Relaxed structures from a DFT study of an O vacancy holding one H in amorphous InGaZnO4 of low density (5.24 g/cm³)

They can include metastable forms and reference structures, such as a clean host or a free molecule. Learned potentials proposed many of the starting structures, and made any amorphous part.

A periodic cell (Ga24HIn24O95Zn24, charge +1), relaxed in r2SCAN:
168
Lattice="13.1051 0 0 0 13.1051 0 0 0 13.1051" pbc="T T T"
Ga 9.686 7.651 0.138
O 5.701 12.635 0.077
Zn 4.959 1.889 0.173
Zn 10.718 4.59 0.155
O 0.25 10.482 0.238
O 5.169 4.055 0.333
O 1.3 5.415 0.335
O 11.425 8.159 0.36
O 9.308 5.897 0.525
Zn 7.544 10.14 0.544
In 2.512 7.111 0.618
O 5.649 9.447 0.57
Ga 4.668 11.058 0.573
Zn 12.435 12.102 0.658
O 3.123 1.426 0.764
O 10.787 0.093 0.935
O 2.86 11.323 0.883
O 6.609 6.621 1.131
O 8.724 8.778 1.229
O 8.129 11.898 1.288
O 6.354 2.003 1.6
O 10.189 3.257 1.647
Ga 0.439 4.304 1.592
O 11.974 5.401 1.803
In 1.481 0.853 1.869
Zn 11.527 1.798 1.882
Ga 8.097 5.968 1.909
Zn 5.478 7.983 1.858
O 1.257 8.234 1.963
Zn 1.392 10.303 1.987
Ga 5.596 3.718 2.066
In 12.492 7.45 2.089
O 0.203 2.537 2.194
In 6.488 13.009 2.184
O 3.76 6.993 2.294
Ga 9.547 12.661 2.295
In 8.37 2.635 2.455
Zn 9.939 9.372 2.518
O 5.107 11.428 2.468
O 0.299 12.145 2.454
O 7.257 4.403 2.59
O 8.28 0.715 3.155
O 1.236 4.954 3.23
O 10.16 11.208 3.347
O 4.401 3.783 3.415
In 10.752 4.697 3.4
O 9.158 6.194 3.398
O 11.371 8.534 3.41
O 10.965 0.747 3.453
Zn 3.185 5.359 3.468
O 2.492 0.608 3.645
O 2.505 10.214 3.596
O 5.576 8.551 3.796
In 3.312 8.368 3.905
In 3.636 12.027 3.877
O 5.4 0.559 4.049
Zn 5.909 10.399 4.028
In 12.202 12.284 4.119
O 7.371 11.578 4.237
O 9.2 3.413 4.297
O 8.701 8.89 4.402
Zn 8.093 4.948 4.708
O 11.787 6.082 4.737
Ga 8.916 10.711 4.681
Ga 0.467 4.259 4.769
Zn 10.466 1.961 4.854
O 11.836 3.474 4.936
In 4.717 2.342 4.971
O 3.334 6.622 4.98
In 10.297 7.558 4.97
Zn 7.026 7.939 4.964
Ga 1.801 1.289 5.216
In 7.182 0.314 5.287
O 1.895 3.132 5.251
O 6.718 6.043 5.434
O 4.459 10.829 5.398
O 0.278 0.405 5.537
O 6.655 2.289 5.988
Zn 4.8 5.948 5.977
O 11.648 11.638 5.951
O 9.255 0.999 6.091
O 3.375 1.039 6.159
O 9.426 5.792 6.174
O 4.327 3.976 6.32
O 8.947 11.043 6.464
O 0.491 4.825 6.587
In 11.424 5.076 6.568
Ga 2.478 4.023 6.868
O 10.494 8.601 6.931
Zn 10.122 12.503 6.889
O 7.437 8.334 6.953
O 6.24 12.531 6.959
Ga 4.829 11.348 7.077
Ga 12.968 12.541 7.118
In 8.336 2.408 7.341
In 7.742 6.195 7.42
Ga 8.866 9.444 7.401
Zn 5.585 3.565 7.726
O 2.721 5.62 7.759
O 5.467 6.521 7.834
O 0.349 10.881 7.834
Ga 2.953 0.962 7.974
In 12.198 9.309 7.952
O 7.453 4.16 8.114
O 2.248 2.747 8.227
Zn 0.802 6.005 8.15
Zn 5.707 8.362 8.185
O 11.446 13.078 8.191
O 1.246 0.21 8.259
O 0.514 7.859 8.306
O 5.204 10.133 8.389
O 3.957 12.481 8.366
Ga 5.953 0.294 8.559
O 4.874 1.83 8.615
O 11.342 5.549 8.56
O 7.659 0.942 8.666
Ga 4.037 5.96 8.973
O 8.455 10.14 9.035
O 12.272 2.917 9.087
O 9.713 2.311 9.171
Ga 11.352 1.358 9.322
O 8.638 6.675 9.278
Ga 0.95 3.196 9.448
Zn 1.189 11.701 9.395
O 4.838 4.413 9.543
Zn 10.732 4.091 9.777
O 3.533 7.531 9.791
O 11.154 9.041 9.841
Zn 6.658 10.442 9.761
O 1.034 4.982 9.899
In 10.761 6.977 9.991
In 1.545 8.114 10.122
Ga 8.267 1.648 10.246
Zn 7.709 4.495 10.2
Zn 4.147 11.811 10.215
O 6.063 12.38 10.18
Ga 5.105 2.768 10.269
O 6.288 8.481 10.272
O 0.821 10.092 10.526
O 6.901 2.774 10.749
H 9.226 4.156 10.693
Ga 7.638 7.328 10.684
In 9.482 10.104 10.78
O 2.353 12.36 10.88
O 1.123 2.269 11.027
O 11.386 1.076 11.164
O 12.965 7.41 11.17
O 11.111 5.362 11.362
O 6.892 5.819 11.395
O 4.341 1.699 11.463
O 9.173 8.048 11.503
In 4.542 8.472 11.51
O 8.475 0.419 11.59
In 0.097 5.372 11.705
O 4.253 10.538 11.659
O 7.647 10.713 11.714
In 12.308 9.363 11.888
O 10.87 11.037 11.941
Ga 6.982 12.441 11.862
In 2.451 0.99 11.974
Ga 12.732 1.934 12.084
O 2.4 8.524 12.16
In 2.066 10.651 12.188
Zn 10.242 12.895 12.164
O 4.325 6.742 12.594
Ga 5.761 5.673 12.844
O 12.453 3.573 12.877
O 0.446 0.574 13.077

A periodic cell (Ga24HIn24O95Zn24, charge +1), relaxed in HSE06:
168
Lattice="13.1051 0 0 0 13.1051 0 0 0 13.1051" pbc="T T T"
Zn 10.71 4.588 0.137
Ga 9.656 7.652 0.125
O 5.716 12.625 0.069
Zn 4.928 1.954 0.174
O 0.254 10.498 0.217
O 1.319 5.387 0.346
O 11.38 8.179 0.349
O 5.138 4.07 0.373
O 9.303 5.898 0.517
Zn 7.537 10.145 0.54
In 2.486 7.122 0.607
O 5.643 9.458 0.575
Ga 4.671 11.069 0.56
Zn 12.462 12.122 0.663
O 3.112 1.416 0.754
O 10.783 0.075 0.927
O 2.868 11.309 0.882
O 6.594 6.605 1.155
O 8.707 8.773 1.224
O 8.109 11.897 1.296
O 6.353 2.02 1.592
O 10.185 3.268 1.642
Ga 0.463 4.339 1.636
O 11.986 5.409 1.811
In 1.478 0.886 1.866
Zn 11.518 1.81 1.863
Ga 8.098 5.96 1.9
Zn 5.462 7.985 1.851
O 1.201 8.229 1.896
Zn 1.399 10.276 1.962
O 0.202 2.561 2.147
Ga 5.603 3.72 2.091
In 12.451 7.468 2.052
In 6.484 13.038 2.165
O 3.723 7.038 2.3
Ga 9.536 12.655 2.278
In 8.38 2.643 2.446
Zn 9.916 9.375 2.519
O 5.103 11.466 2.465
O 0.317 12.175 2.453
O 7.266 4.397 2.586
O 8.288 0.728 3.12
O 1.243 4.946 3.276
O 10.148 11.214 3.334
O 10.974 0.767 3.441
O 4.414 3.797 3.44
In 10.756 4.713 3.398
O 9.162 6.196 3.378
O 11.351 8.521 3.394
Zn 3.186 5.387 3.479
O 2.5 0.612 3.635
O 2.504 10.189 3.588
O 5.589 8.585 3.798
In 3.599 12.008 3.835
In 3.361 8.387 3.934
O 5.432 0.594 4.037
Zn 5.907 10.445 4.018
In 12.216 12.326 4.098
O 9.208 3.429 4.276
O 7.39 11.592 4.261
O 8.716 8.899 4.42
Zn 8.106 4.971 4.69
O 11.767 6.092 4.744
Ga 8.932 10.723 4.686
Zn 10.455 1.974 4.839
Ga 0.457 4.274 4.813
O 11.827 3.497 4.933
In 4.745 2.342 4.975
O 3.358 6.652 4.991
In 10.304 7.571 4.971
Zn 7.034 7.945 4.962
Ga 1.818 1.289 5.211
In 7.178 0.326 5.277
O 1.865 3.131 5.297
O 6.714 6.047 5.427
O 4.444 10.874 5.379
O 0.315 0.382 5.526
O 11.64 11.676 5.903
O 6.663 2.284 6.004
Zn 4.801 5.934 5.989
O 9.244 1.014 6.083
O 3.385 1.065 6.157
O 9.413 5.819 6.16
O 4.342 3.959 6.323
O 8.973 11.026 6.47
O 0.443 4.842 6.612
In 11.4 5.093 6.561
Ga 2.514 3.976 6.891
O 10.513 8.587 6.949
O 6.248 12.541 6.95
Zn 10.124 12.515 6.871
O 7.452 8.319 6.954
Ga 4.839 11.361 7.06
Ga 12.956 12.516 7.096
In 8.333 2.385 7.36
In 7.726 6.179 7.398
Ga 8.88 9.431 7.392
Zn 5.603 3.544 7.728
O 2.74 5.578 7.761
O 5.466 6.519 7.836
O 0.269 10.856 7.848
Ga 2.944 0.933 7.96
In 12.207 9.238 8.011
O 7.473 4.15 8.099
O 1.258 0.153 8.224
O 2.244 2.712 8.244
Zn 0.842 5.998 8.151
Zn 5.72 8.361 8.182
O 11.45 13.095 8.163
O 0.547 7.84 8.368
O 5.232 10.138 8.351
O 3.971 12.483 8.358
O 11.24 5.529 8.541
Ga 5.965 0.289 8.554
O 4.897 1.822 8.621
O 7.671 0.927 8.678
Ga 4.049 5.949 8.978
O 8.479 10.095 9.04
O 12.274 2.901 9.114
O 9.711 2.297 9.182
Ga 11.349 1.346 9.319
O 8.546 6.642 9.288
Zn 1.167 11.676 9.39
Ga 0.949 3.192 9.459
O 4.846 4.401 9.536
Zn 6.674 10.445 9.744
Zn 10.75 4.072 9.793
O 3.545 7.501 9.82
O 1.014 4.97 9.905
O 11.165 8.93 9.886
In 10.607 6.926 9.952
Zn 7.706 4.494 10.204
In 1.587 8.108 10.17
Zn 4.151 11.836 10.222
O 6.076 12.375 10.171
Ga 8.273 1.638 10.256
Ga 5.114 2.758 10.262
O 6.26 8.493 10.279
O 0.841 10.077 10.53
O 6.909 2.767 10.743
H 9.235 4.147 10.722
Ga 7.571 7.317 10.701
In 9.486 10.061 10.784
O 2.35 12.366 10.882
O 1.13 2.255 11.024
O 11.405 1.036 11.147
O 11.121 5.429 11.34
O 0.039 7.426 11.349
O 6.861 5.804 11.417
O 4.326 1.725 11.466
O 9.112 8.029 11.497
In 4.548 8.491 11.538
O 8.479 0.41 11.593
In 0.099 5.376 11.713
O 4.269 10.56 11.658
O 7.666 10.71 11.706
In 12.329 9.335 11.898
O 10.881 11.008 11.885
Ga 6.991 12.429 11.856
In 2.449 0.992 11.971
Ga 12.728 1.934 12.061
Zn 10.254 12.866 12.149
O 2.472 8.572 12.19
In 2.075 10.666 12.185
O 4.325 6.765 12.624
O 12.404 3.579 12.8
Ga 5.736 5.674 12.867
O 0.445 0.6 13.081
